Relaxed structures from a DFT study of Mn on Hf's site in free-standing monolayer 1T-HfS2

They can include metastable forms and reference structures, such as a clean host or a free molecule. Learned potentials proposed many of the starting structures, and made any amorphous part.

A slab (Hf35MnS72, charge +1, net moment 4 μB), relaxed in HSE06:
108
Lattice="21.8967 0 0 -10.9484 18.9631 0 0 0 19" pbc="T T F"
S 1.935 1.115 7.911
S 5.596 1.103 8.004
S 3.754 4.294 8.001
S 18.103 4.28 8.041
S 12.758 13.539 8.047
S 20.097 1.033 8.133
S 9.148 1.054 8.139
S -0.014 4.145 8.128
S 7.403 4.274 8.075
S 1.814 7.367 8.144
S 5.487 7.395 8.136
S -7.365 16.878 8.134
S -3.662 16.851 8.15
S 10.944 16.886 8.134
S 12.771 1.061 8.166
S 16.415 1.054 8.18
S 10.99 4.238 8.161
S 14.593 4.23 8.194
S -1.845 7.362 8.182
S 9.166 7.399 8.161
S 12.792 7.386 8.214
S 16.412 7.378 8.209
S -3.666 10.527 8.201
S -0.011 10.53 8.175
S 3.636 10.534 8.165
S 7.306 10.53 8.166
S 10.96 10.524 8.196
S 14.595 10.526 8.212
S -5.496 13.686 8.187
S -1.836 13.69 8.177
S 1.808 13.687 8.18
S 5.455 13.698 8.165
S 9.121 13.689 8.182
S -0.009 16.845 8.168
S 3.642 16.838 8.165
S 7.29 16.85 8.162
Hf 3.721 0.151 9.299
Hf 1.991 3.147 9.296
Hf 19.835 3.233 9.274
Hf 12.717 15.563 9.281
Mn 10.884 18.925 9.34
Hf 5.571 3.216 9.445
Hf 7.332 0.005 9.572
Hf 16.336 3.123 9.632
Hf 9.155 3.168 9.564
Hf 12.754 3.154 9.612
Hf 0.014 6.28 9.575
Hf 3.67 6.347 9.568
Hf 7.321 6.345 9.563
Hf 10.959 6.327 9.629
Hf -1.81 9.479 9.602
Hf 1.821 9.47 9.593
Hf 5.475 9.499 9.582
Hf 9.108 9.468 9.612
Hf 16.418 9.479 9.641
Hf -0.001 12.641 9.623
Hf 3.64 12.639 9.61
Hf 10.872 12.587 9.635
Hf -3.644 12.656 9.605
Hf 7.282 12.666 9.576
Hf -5.502 15.835 9.582
Hf -1.837 15.805 9.597
Hf 1.817 15.796 9.612
Hf 5.472 15.801 9.615
Hf 9.115 15.86 9.631
Hf 3.662 18.936 9.575
Hf 7.345 18.927 9.629
Hf 0.016 18.955 9.585
Hf 14.588 6.318 9.665
Hf -3.671 6.372 9.651
Hf 12.765 9.475 9.667
Hf -7.266 12.599 9.656
S 3.759 2.172 10.831
S -1.823 5.132 10.933
S 1.849 5.151 10.912
S -7.416 14.818 10.94
S -5.563 17.99 10.918
S 0.56 1.504 11.045
S 7.303 2.136 10.96
S 10.943 2.103 11.029
S 18.323 2.164 10.952
S 5.5 5.258 10.958
S 9.118 5.265 11.016
S 0.002 8.375 11.02
S 3.65 8.408 11.016
S 7.292 8.425 11.028
S -1.837 11.581 11.043
S 1.816 11.567 11.039
S 5.469 11.582 11.027
S 3.64 14.743 11.041
S 7.292 14.736 11.034
S -3.693 14.777 11.025
S -0.022 14.751 11.041
S 11.033 14.786 10.956
S -1.841 17.92 11.02
S 1.818 17.909 11.028
S 5.46 17.911 11.033
S 9.073 17.882 11.034
S -9.367 18.699 11.048
S 14.588 2.084 11.056
S 16.432 5.25 11.056
S 12.766 5.255 11.07
S -3.637 8.422 11.074
S 10.934 8.427 11.07
S 14.604 8.431 11.089
S -5.472 11.601 11.077
S 9.098 11.591 11.057
S 12.762 11.605 11.06

A slab (Hf35MnS72, charge +2, net moment 3 μB), relaxed in HSE06:
108
Lattice="21.8967 0 0 -10.9484 18.9631 0 0 0 19" pbc="T T F"
S 18.115 4.296 7.927
S 12.778 13.54 7.927
S 7.299 16.857 7.933
S 1.745 1.007 8.035
S 5.514 1.086 7.996
S 12.761 1.064 8.041
S 16.401 1.087 7.992
S 20.204 1.052 8.04
S 3.698 4.232 7.995
S 7.355 4.246 8.024
S 7.302 10.519 8.04
S 5.463 13.686 8.006
S 9.142 13.661 7.991
S 3.635 16.851 8.006
S 11.014 16.972 8.041
S 9.115 1.05 8.058
S 0.014 4.14 8.092
S 10.963 4.229 8.063
S 14.581 4.238 8.073
S -1.837 7.363 8.102
S 1.812 7.351 8.079
S 5.467 7.369 8.057
S 9.144 7.38 8.062
S 12.78 7.379 8.105
S 16.41 7.383 8.109
S -3.662 10.528 8.115
S -0.011 10.526 8.083
S 3.632 10.521 8.055
S 10.961 10.508 8.072
S 14.599 10.52 8.108
S -5.49 13.691 8.103
S -1.839 13.691 8.084
S 1.804 13.684 8.053
S -0.021 16.849 8.057
S -7.356 16.906 8.092
S -3.676 16.857 8.08
Hf 19.828 3.272 9.192
Hf 12.748 15.536 9.192
Hf 18.256 0.002 9.344
Hf 9.13 15.81 9.344
Mn 10.904 18.938 9.322
Hf 3.727 0.114 9.362
Hf 1.962 3.171 9.361
Hf 5.554 3.207 9.444
Hf 7.28 12.656 9.428
Hf 5.479 15.806 9.413
Hf 3.652 18.939 9.429
Hf 16.327 3.145 9.502
Hf 9.145 3.165 9.487
Hf 12.746 3.156 9.496
Hf 0.002 6.301 9.513
Hf 7.314 6.337 9.487
Hf 10.949 6.322 9.527
Hf 3.665 6.355 9.51
Hf -1.81 9.488 9.519
Hf 1.82 9.478 9.503
Hf 5.474 9.497 9.474
Hf 9.107 9.461 9.495
Hf 16.417 9.478 9.548
Hf 0.003 12.644 9.519
Hf 3.642 12.644 9.471
Hf 10.888 12.568 9.501
Hf -3.636 12.651 9.52
Hf -5.491 15.814 9.514
Hf -1.83 15.8 9.505
Hf 1.823 15.795 9.472
Hf -3.612 18.959 9.511
Hf 0.014 18.955 9.475
Hf 14.576 6.321 9.556
Hf -3.683 6.389 9.553
Hf 12.762 9.463 9.555
Hf -7.257 12.579 9.552
S 9.226 17.969 10.705
S 18.311 2.122 10.793
S 7.341 14.794 10.831
S 10.993 14.796 10.793
S 5.534 17.924 10.831
S 7.308 2.12 10.909
S 10.951 2.095 10.925
S 14.599 2.072 10.917
S 3.74 2.159 10.851
S -1.846 5.135 10.857
S 1.827 5.177 10.896
S 16.424 5.239 10.943
S 5.49 5.27 10.908
S 9.117 5.264 10.931
S 0.003 8.392 10.945
S 3.653 8.423 10.932
S 7.29 8.437 10.924
S 1.836 11.586 10.928
S 5.485 11.607 10.893
S 9.094 11.607 10.916
S 12.749 11.605 10.943
S -7.424 14.796 10.857
S -3.68 14.769 10.946
S 0.003 14.759 10.929
S 3.678 14.765 10.879
S -1.828 17.915 10.934
S 1.846 17.91 10.894
S -5.552 17.957 10.897
S 12.762 5.248 10.959
S -3.642 8.423 10.985
S 10.926 8.428 10.959
S 14.594 8.426 10.985
S -5.475 11.597 10.985
S -1.825 11.588 10.955
S 0.514 1.477 11.073
S -9.414 18.672 11.073

A slab (Hf35MnS72, net moment 3 μB), relaxed in HSE06:
108
Lattice="21.8967 0 0 -10.9484 18.9631 0 0 0 19" pbc="T T F"
S 1.709 0.987 8.119
S 5.447 1.044 8.061
S 9.116 1.046 8.066
S 12.781 1.046 8.068
S 16.45 1.044 8.064
S 20.187 0.987 8.121
S 0 4.208 8.071
S 3.628 4.195 8.062
S 7.293 4.21 8.058
S 10.949 4.21 8.058
S 14.604 4.21 8.059
S 18.268 4.194 8.064
S -1.82 7.368 8.078
S 1.819 7.368 8.078
S 5.463 7.371 8.066
S 9.121 7.376 8.058
S 12.776 7.375 8.058
S 16.433 7.371 8.067
S -3.646 10.536 8.076
S 0 10.533 8.08
S 3.646 10.537 8.076
S 7.296 10.545 8.066
S 10.948 10.542 8.057
S 14.6 10.545 8.065
S -5.477 13.703 8.075
S -1.825 13.696 8.079
S 1.826 13.696 8.08
S 5.476 13.703 8.077
S 9.129 13.723 8.061
S 12.767 13.723 8.06
S -7.305 16.859 8.068
S -3.657 16.854 8.076
S 0 16.852 8.076
S 3.657 16.855 8.078
S 7.304 16.859 8.071
S 10.948 16.99 8.119
Mn 0 0 9.5
Hf 3.61 -0.001 9.499
Hf 7.283 0.001 9.499
Hf 10.948 0 9.5
Hf 14.613 -0.001 9.502
Hf 18.286 0.001 9.501
Hf -1.806 3.125 9.502
Hf 1.804 3.126 9.5
Hf 5.461 3.153 9.486
Hf 9.119 3.159 9.489
Hf 12.776 3.158 9.49
Hf 16.433 3.154 9.488
Hf -3.641 6.308 9.502
Hf 0 6.306 9.515
Hf 3.642 6.307 9.5
Hf 7.295 6.318 9.489
Hf 10.948 6.321 9.488
Hf 14.601 6.319 9.49
Hf -5.474 9.481 9.5
Hf -1.824 9.477 9.511
Hf 1.824 9.477 9.512
Hf 5.474 9.481 9.5
Hf 9.124 9.486 9.488
Hf 12.772 9.486 9.488
Hf -3.653 12.644 9.51
Hf 0 12.642 9.512
Hf 3.653 12.644 9.512
Hf -7.307 12.654 9.498
Hf 7.307 12.655 9.5
Hf 10.948 12.656 9.486
Hf -9.143 15.836 9.498
Hf -5.485 15.809 9.512
Hf -1.829 15.804 9.51
Hf 1.828 15.804 9.512
Hf 5.486 15.809 9.514
Hf 9.142 15.837 9.5
S 0 1.973 10.881
S 3.644 2.103 10.929
S 7.291 2.108 10.923
S 10.948 2.11 10.925
S 14.606 2.109 10.925
S 18.253 2.103 10.932
S -1.819 5.24 10.939
S 1.819 5.239 10.939
S 5.472 5.259 10.923
S 9.122 5.266 10.921
S 12.774 5.267 10.921
S 16.425 5.259 10.925
S -3.653 8.418 10.934
S 0 8.421 10.943
S 3.652 8.417 10.934
S 7.302 8.426 10.924
S 10.948 8.43 10.92
S 14.594 8.426 10.924
S -5.485 11.592 10.933
S -1.828 11.587 10.942
S 1.827 11.587 10.943
S 5.485 11.591 10.934
S 9.129 11.594 10.923
S 12.768 11.595 10.922
S -7.321 14.768 10.936
S -3.656 14.752 10.941
S -0.001 14.752 10.943
S 3.655 14.752 10.943
S 7.32 14.767 10.938
S 10.949 14.755 10.929
S -5.502 17.918 10.936
S -1.833 17.916 10.933
S 1.832 17.917 10.935
S 5.501 17.918 10.939
S -9.24 17.976 10.879
S 9.24 17.976 10.881

A slab (Hf35MnS72, charge -1, net moment 4 μB), relaxed in HSE06:
108
Lattice="21.8967 0 0 -10.9484 18.9631 0 0 0 19" pbc="T T F"
S 1.893 1.093 7.893
S 9.143 1.049 8.045
S 5.526 1.063 7.975
S -0.037 4.215 8.013
S 7.33 4.232 8.013
S 3.683 4.254 7.976
S 1.818 7.381 8.048
S 5.479 7.393 8.045
S -7.317 16.823 8.01
S -3.647 16.847 8.047
S 12.789 1.045 8.079
S 16.465 1.013 8.139
S 10.97 4.217 8.05
S 14.615 4.203 8.074
S 18.257 4.183 8.077
S -1.828 7.369 8.064
S 9.138 7.391 8.05
S 12.786 7.381 8.061
S 16.433 7.369 8.069
S -3.649 10.534 8.069
S -0.005 10.535 8.074
S 3.645 10.546 8.077
S 14.599 10.546 8.068
S 7.299 10.553 8.079
S 10.948 10.555 8.073
S -5.48 13.696 8.062
S -1.826 13.691 8.073
S 1.825 13.695 8.096
S 5.467 13.712 8.117
S 12.751 13.719 8.074
S 9.11 13.751 8.137
S 0.008 16.847 8.077
S 3.66 16.843 8.118
S 20.118 0.954 8.166
S 7.295 16.854 8.182
S 10.885 16.946 8.165
Hf 3.597 0.04 9.325
Hf 1.834 3.093 9.326
Hf 5.475 3.161 9.41
Mn 0.001 0 9.5
Hf 7.28 0.001 9.467
Hf 10.948 0 9.499
Hf 14.617 -0.001 9.531
Hf -1.777 3.075 9.5
Hf 16.448 3.137 9.513
Hf 9.128 3.159 9.463
Hf 12.785 3.158 9.499
Hf -3.629 6.286 9.5
Hf 0.008 6.285 9.488
Hf 3.64 6.304 9.468
Hf 7.3 6.325 9.463
Hf 10.956 6.325 9.483
Hf 14.612 6.317 9.494
Hf -5.474 9.481 9.499
Hf -1.828 9.466 9.505
Hf 1.821 9.469 9.5
Hf 5.474 9.481 9.499
Hf 9.127 9.494 9.498
Hf 12.776 9.497 9.493
Hf -3.664 12.646 9.504
Hf -0.007 12.637 9.515
Hf 3.648 12.637 9.535
Hf -7.319 12.676 9.498
Hf 7.308 12.659 9.53
Hf 10.941 12.678 9.51
Hf -5.501 15.826 9.486
Hf -1.837 15.805 9.499
Hf 1.82 15.803 9.535
Hf -9.172 15.887 9.499
Hf 5.473 15.801 9.589
Hf 9.114 15.869 9.673
Hf 7.351 18.922 9.674
S 0.064 2.017 10.834
S 3.654 2.109 10.817
S -9.169 18.008 10.834
S 7.288 2.12 10.881
S 10.941 2.115 10.921
S -1.803 5.244 10.924
S 1.839 5.212 10.862
S 5.481 5.251 10.881
S 9.124 5.267 10.902
S 12.775 5.272 10.925
S 16.428 5.267 10.936
S -3.651 8.416 10.93
S 0.001 8.408 10.925
S 3.65 8.41 10.919
S 7.303 8.417 10.921
S 10.953 8.427 10.924
S 14.598 8.428 10.929
S -5.485 11.593 10.929
S -1.837 11.582 10.937
S 1.811 11.572 10.948
S 9.13 11.581 10.95
S 12.776 11.594 10.935
S -0.022 14.746 10.948
S -7.309 14.78 10.922
S -3.667 14.76 10.924
S -5.516 17.949 10.86
S -1.84 17.918 10.918
S 14.595 2.116 10.952
S 18.266 2.139 10.988
S 5.469 11.57 10.953
S 3.618 14.731 10.986
S 7.265 14.708 11.023
S 10.986 14.748 10.986
S 1.806 17.914 10.953
S 5.422 17.9 11.023
S 9.055 17.869 11.107

A slab (Hf35MnS72, charge -1, net moment 4 μB), relaxed in HSE06:
108
Lattice="21.8967 0 0 -10.9484 18.9631 0 0 0 19" pbc="T T F"
S 1.891 1.094 7.888
S 9.146 1.049 8.042
S 5.527 1.063 7.967
S -0.041 4.215 8.012
S 7.332 4.233 8.006
S 3.682 4.255 7.97
S 1.816 7.383 8.047
S 5.48 7.396 8.042
S 9.139 7.393 8.048
S -7.319 16.823 8.004
S -3.644 16.847 8.04
S 12.792 1.044 8.087
S 16.463 1.013 8.149
S 10.974 4.217 8.051
S 14.617 4.202 8.081
S 18.255 4.182 8.083
S -1.829 7.368 8.066
S 12.787 7.38 8.063
S 16.434 7.368 8.072
S -3.649 10.533 8.068
S -0.005 10.536 8.074
S 3.645 10.549 8.08
S 14.6 10.545 8.066
S 7.298 10.556 8.082
S 10.947 10.556 8.073
S -5.48 13.694 8.056
S -1.824 13.691 8.071
S 1.827 13.697 8.102
S 5.467 13.714 8.127
S 12.749 13.719 8.072
S 9.107 13.753 8.141
S 0.012 16.848 8.08
S 3.662 16.843 8.13
S 20.112 0.954 8.169
S 7.293 16.855 8.192
S 10.88 16.948 8.168
Hf 3.599 0.041 9.318
Hf 1.836 3.094 9.321
Hf 5.477 3.162 9.402
Mn 0.001 0.001 9.498
Hf 7.281 0 9.46
Hf 10.948 0 9.502
Hf 14.616 0 9.543
Hf -1.775 3.074 9.504
Hf 16.45 3.137 9.522
Hf 9.129 3.16 9.459
Hf 12.786 3.159 9.505
Hf -3.629 6.286 9.505
Hf 0.007 6.284 9.489
Hf 3.64 6.305 9.464
Hf 7.3 6.326 9.458
Hf 10.956 6.326 9.483
Hf 14.613 6.317 9.499
Hf -5.474 9.482 9.499
Hf -1.828 9.466 9.506
Hf 1.82 9.469 9.5
Hf 5.474 9.482 9.499
Hf 9.128 9.494 9.498
Hf 12.777 9.497 9.493
Hf -3.665 12.646 9.499
Hf -0.007 12.638 9.516
Hf 3.648 12.637 9.543
Hf -7.319 12.677 9.494
Hf 7.309 12.659 9.537
Hf 10.941 12.679 9.511
Hf -5.502 15.826 9.478
Hf -1.837 15.805 9.496
Hf 1.82 15.804 9.543
Hf -9.173 15.89 9.495
Hf 5.471 15.801 9.601
Hf 9.113 15.87 9.68
Hf 7.349 18.922 9.684
S 0.067 2.015 10.832
S 3.655 2.109 10.81
S -9.164 18.009 10.83
S 7.287 2.121 10.874
S 10.937 2.117 10.922
S -1.801 5.244 10.927
S 1.841 5.211 10.859
S 5.481 5.25 10.874
S 9.122 5.267 10.899
S 12.773 5.274 10.929
S 16.428 5.27 10.943
S -3.651 8.419 10.932
S 0.001 8.408 10.926
S 3.65 8.408 10.918
S 7.303 8.415 10.919
S 10.953 8.428 10.924
S 14.598 8.431 10.93
S -5.485 11.596 10.926
S -1.839 11.583 10.936
S 12.778 11.595 10.933
S -7.307 14.781 10.916
S -3.668 14.76 10.919
S -5.516 17.949 10.852
S -1.844 17.919 10.916
S 14.593 2.118 10.961
S 18.268 2.142 10.996
S 1.809 11.57 10.951
S 5.469 11.567 10.958
S 9.133 11.58 10.953
S -0.026 14.745 10.95
S 3.617 14.73 10.996
S 7.267 14.708 11.032
S 10.99 14.748 10.987
S 1.802 17.915 10.962
S 5.423 17.901 11.036
S 9.058 17.87 11.112

A slab (Hf35MnS72, net moment 5 μB), relaxed in HSE06:
108
Lattice="21.8967 0 0 -10.9484 18.9631 0 0 0 19" pbc="T T F"
S 19.973 1.119 7.909
S 2.004 1.157 7.928
S 10.957 16.737 7.912
S 18.118 4.308 8.026
S 12.79 13.536 8.028
S 7.255 16.83 8.005
S 5.56 1.086 8.075
S 9.132 1.052 8.147
S 12.745 1.064 8.136
S 16.358 1.08 8.078
S 0.029 4.164 8.148
S 3.722 4.273 8.073
S 7.394 4.268 8.094
S 5.477 7.383 8.147
S 7.294 10.505 8.136
S 9.115 13.626 8.079
S 5.436 13.674 8.106
S 3.612 16.834 8.106
S 10.979 4.236 8.152
S 14.583 4.244 8.161
S -1.836 7.368 8.206
S 1.81 7.361 8.176
S 9.158 7.389 8.152
S 12.792 7.385 8.201
S 16.42 7.385 8.217
S -3.66 10.529 8.227
S -0.015 10.525 8.201
S 3.624 10.519 8.164
S 10.967 10.507 8.162
S 14.606 10.528 8.217
S -5.486 13.689 8.207
S -1.841 13.688 8.201
S 1.793 13.677 8.171
S -0.027 16.842 8.164
S -7.33 16.907 8.152
S -3.669 16.85 8.177
Mn 10.917 18.946 9.073
Hf 19.864 3.192 9.219
Hf 12.697 15.605 9.222
Hf 9.138 15.871 9.431
Hf 7.364 18.941 9.429
Hf 3.654 0.126 9.459
Hf 1.935 3.103 9.455
Hf 5.532 3.194 9.465
Hf 7.285 12.67 9.517
Hf 5.481 15.807 9.525
Hf 3.666 18.937 9.517
Hf 7.306 0.017 9.593
Hf 16.348 3.12 9.568
Hf 9.139 3.165 9.571
Hf 12.752 3.151 9.584
Hf 0.01 6.267 9.613
Hf 3.668 6.319 9.592
Hf 7.311 6.332 9.57
Hf 10.957 6.326 9.615
Hf 14.592 6.316 9.649
Hf -1.811 9.474 9.636
Hf 1.823 9.459 9.619
Hf 5.472 9.491 9.58
Hf 9.105 9.468 9.585
Hf 12.766 9.479 9.65
Hf -0.003 12.64 9.639
Hf 3.642 12.638 9.59
Hf 10.876 12.597 9.569
Hf -3.649 12.658 9.636
Hf -5.516 15.839 9.614
Hf -1.845 15.812 9.619
Hf 1.817 15.798 9.589
Hf 0.007 18.957 9.58
Hf -3.658 6.351 9.661
Hf 16.418 9.478 9.654
Hf -7.277 12.619 9.662
S 9.104 17.899 10.812
S 18.324 2.115 10.863
S 3.798 2.194 10.93
S -1.836 5.108 10.933
S -7.442 14.818 10.935
S 7.32 14.764 10.917
S 10.994 14.811 10.865
S 5.497 17.921 10.916
S 7.319 2.138 10.986
S 10.957 2.105 11.02
S 14.604 2.076 11.005
S 1.842 5.189 10.981
S 16.423 5.224 11.037
S 5.511 5.27 10.986
S 9.126 5.269 11.018
S 3.66 8.415 11.031
S 7.301 8.436 11.021
S 1.829 11.578 11.045
S 5.482 11.596 10.998
S 9.099 11.608 11.006
S 12.736 11.61 11.039
S -0.007 14.758 11.045
S 3.665 14.758 10.993
S -1.83 17.925 11.032
S 1.835 17.913 10.998
S -5.534 17.964 10.983
S 0.575 1.551 11.067
S 12.766 5.25 11.051
S -3.645 8.414 11.09
S 0.003 8.381 11.052
S 10.93 8.431 11.052
S 14.592 8.424 11.085
S -5.484 11.599 11.091
S -1.833 11.584 11.071
S -3.689 14.775 11.053
S -9.32 18.692 11.069

A slab (Hf35MnS72, charge -2, net moment 5 μB), relaxed in HSE06:
108
Lattice="21.8967 0 0 -10.9484 18.9631 0 0 0 19" pbc="T T F"
S 1.884 1.089 8.04
S 20.011 1.089 8.042
S 7.302 4.216 8.048
S 10.949 4.212 8.049
S 9.122 7.375 8.048
S 12.775 7.374 8.049
S 10.948 10.53 8.047
S 10.948 16.787 8.04
S 5.489 1.049 8.06
S 9.129 1.047 8.061
S 12.769 1.046 8.064
S 16.407 1.049 8.064
S -0.001 4.23 8.063
S 3.652 4.23 8.062
S 14.595 4.215 8.05
S 18.244 4.229 8.065
S -1.817 7.382 8.08
S 1.816 7.382 8.079
S 5.47 7.382 8.062
S 16.426 7.381 8.064
S -3.642 10.538 8.077
S 0 10.537 8.088
S 3.641 10.539 8.078
S 7.29 10.534 8.062
S 14.606 10.533 8.061
S -5.463 13.698 8.075
S -1.822 13.693 8.086
S 1.822 13.694 8.087
S 5.463 13.698 8.078
S 9.111 13.685 8.061
S 12.784 13.684 8.059
S -7.286 16.848 8.058
S -3.646 16.845 8.075
S 0 16.847 8.077
S 3.646 16.846 8.079
S 7.284 16.848 8.063
Mn 0 0 9.501
Hf 3.559 -0.001 9.498
Hf 7.265 0 9.497
Hf 10.948 0 9.5
Hf 14.631 -0.001 9.502
Hf 18.337 0 9.501
Hf -1.78 3.082 9.502
Hf 1.78 3.082 9.5
Hf 5.447 3.145 9.47
Hf 16.449 3.145 9.475
Hf 9.115 3.153 9.48
Hf 12.782 3.153 9.482
Hf -3.632 6.292 9.503
Hf 0 6.289 9.531
Hf 3.633 6.292 9.501
Hf 7.288 6.317 9.48
Hf 10.948 6.321 9.478
Hf 14.608 6.317 9.482
Hf -5.474 9.481 9.5
Hf -1.827 9.47 9.521
Hf 1.826 9.47 9.521
Hf 5.474 9.481 9.501
Hf 9.122 9.492 9.48
Hf 12.775 9.492 9.48
Hf -3.66 12.645 9.518
Hf -0.001 12.642 9.523
Hf 3.659 12.646 9.521
Hf -7.316 12.671 9.497
Hf 7.315 12.67 9.5
Hf 10.948 12.673 9.47
Hf -5.501 15.818 9.525
Hf -1.834 15.81 9.518
Hf 1.833 15.809 9.521
Hf 5.501 15.817 9.53
Hf -9.169 15.88 9.498
Hf 9.168 15.88 9.499
S 3.663 2.114 10.937
S 7.301 2.117 10.921
S 10.947 2.115 10.924
S 14.594 2.117 10.925
S 18.234 2.114 10.941
S -1.837 5.278 10.941
S 1.837 5.278 10.939
S 5.485 5.264 10.922
S 9.126 5.268 10.914
S 12.77 5.269 10.915
S 16.411 5.265 10.925
S -3.658 8.429 10.94
S 3.658 8.428 10.939
S 7.307 8.423 10.923
S 10.948 8.425 10.913
S 14.589 8.424 10.924
S -5.479 11.582 10.937
S 5.478 11.581 10.939
S 9.132 11.58 10.922
S 12.765 11.581 10.921
S -7.296 14.733 10.935
S -3.647 14.747 10.95
S 7.296 14.733 10.938
S 10.949 14.733 10.937
S -5.459 17.914 10.935
S -1.821 17.916 10.937
S 1.819 17.916 10.939
S 5.459 17.914 10.94
S 0 2.176 10.96
S 0 8.432 10.954
S -1.827 11.588 10.952
S 1.826 11.588 10.953
S 3.646 14.747 10.953
S -0.001 14.751 10.952
S -9.062 17.873 10.958
S 9.063 17.874 10.96

A slab (Hf35MnS72, charge +2, net moment 3 μB), relaxed in rev-vdW-DF2:
108
Lattice="21.7761 0 0 -10.888 18.8586 0 0 0 19" pbc="T T F"
S 7.26 16.762 7.949
S 1.702 0.982 8.004
S 20.093 1.028 8.036
S 5.481 1.08 7.975
S 16.317 1.086 8.017
S 3.678 4.208 7.973
S 7.324 4.229 8.027
S 18.029 4.259 7.963
S 3.622 10.463 8.048
S 12.703 13.478 7.962
S 1.799 13.611 8.042
S 5.44 13.611 8.012
S 9.099 13.587 8.019
S -0.017 16.764 8.049
S 3.619 16.764 8.012
S 10.939 16.886 8.038
S 9.069 1.052 8.056
S 12.695 1.069 8.057
S 0.004 4.129 8.052
S 10.914 4.214 8.09
S 14.512 4.218 8.11
S -1.839 7.319 8.095
S 1.806 7.312 8.057
S 5.446 7.329 8.056
S 9.107 7.345 8.091
S 12.715 7.342 8.146
S 16.318 7.335 8.136
S -3.653 10.464 8.112
S -0.012 10.467 8.064
S 7.274 10.46 8.059
S 10.908 10.458 8.113
S 14.511 10.464 8.138
S -5.47 13.607 8.099
S -1.831 13.615 8.066
S -7.311 16.798 8.056
S -3.654 16.766 8.06
Hf 19.749 3.237 9.234
Hf 12.678 15.48 9.227
Hf 3.69 0.096 9.342
Hf 1.928 3.149 9.338
Mn 10.828 18.824 9.299
Hf 5.505 3.179 9.442
Hf 5.448 15.718 9.439
Hf 9.079 15.731 9.389
Hf 7.275 18.855 9.387
Hf 9.088 3.149 9.513
Hf 12.677 3.139 9.542
Hf 0.005 6.269 9.505
Hf 3.645 6.318 9.51
Hf 7.271 6.296 9.513
Hf -1.798 9.436 9.521
Hf 1.811 9.425 9.5
Hf 5.445 9.445 9.496
Hf 9.057 9.408 9.544
Hf -3.615 12.583 9.523
Hf 0.003 12.575 9.517
Hf 3.622 12.573 9.483
Hf 7.242 12.589 9.46
Hf -5.457 15.729 9.509
Hf -1.821 15.715 9.502
Hf 1.811 15.709 9.483
Hf 3.636 18.836 9.458
Hf -3.595 18.857 9.512
Hf 0.014 18.852 9.495
Hf 16.249 3.123 9.556
Hf -3.652 6.347 9.591
Hf 10.892 6.288 9.58
Hf 14.502 6.284 9.612
Hf 12.693 9.416 9.614
Hf 16.328 9.427 9.584
Hf -7.217 12.521 9.594
Hf 10.828 12.509 9.559
S 9.185 17.876 10.743
S 3.703 2.14 10.85
S 7.255 2.103 10.933
S 18.229 2.099 10.852
S -1.81 5.107 10.896
S 1.811 5.135 10.901
S 5.447 5.232 10.932
S 1.822 11.519 10.946
S 5.447 11.541 10.931
S -7.374 14.739 10.896
S -0.001 14.677 10.947
S 3.651 14.681 10.911
S 7.294 14.712 10.881
S 10.935 14.738 10.851
S 1.831 17.807 10.93
S 5.5 17.82 10.88
S -5.536 17.861 10.905
S 0.471 1.489 11.022
S 10.885 2.078 10.971
S 14.522 2.052 10.975
S 9.057 5.229 10.983
S 12.693 5.216 11.028
S 16.348 5.209 11.008
S 0.008 8.345 10.958
S -3.607 8.381 11.025
S 3.624 8.368 10.954
S 7.241 8.387 10.972
S 10.864 8.383 11.029
S -5.433 11.543 11.027
S -1.811 11.526 10.972
S 9.037 11.55 10.978
S 12.685 11.552 11.01
S -3.657 14.693 10.961
S -1.828 17.814 10.955
S -9.369 18.534 11.027
S 14.524 8.384 11.051
